Relaxed structures: I41md NbAs(001) on I41/a ZrGeO4(001)

2 cells of NbAs(001) on 1 of ZrGeO4(001), with [110] along [100]; the film is strained by −0.3% and −0.3% in the plane and +0.4% along its normal. The learned potential PET-MAD placed the film on the substrate, for up to three pairs of terminations. DFT then relaxed up to 6 Å on each side of the interface, with the rest of the substrate held and the rest of the film rigid, and the same atoms of each slab alone.

The strained slab of I41md NbAs(001) alone (8 As and 8 Nb atoms), relaxed in r2SCAN+rVV10:
16
Lattice="4.8685 0 0 0 4.8685 0 0 0 23.04" pbc="T T F"
Nb 3.598 1.267 6.619
Nb 1.283 3.589 6.618
As 1.176 1.166 7.428
As 3.705 3.69 7.428
Nb 0.006 2.428 9.412
Nb 2.44 4.862 9.411
As 2.44 2.428 10.383
As 0.006 4.862 10.39
Nb 1.223 1.211 12.345
Nb 3.657 3.645 12.345
As 3.657 1.209 13.324
As 1.223 3.643 13.324
Nb 2.44 2.425 15.325
Nb 0.005 4.859 15.325
As 0.004 2.424 16.256
As 2.438 4.859 16.256
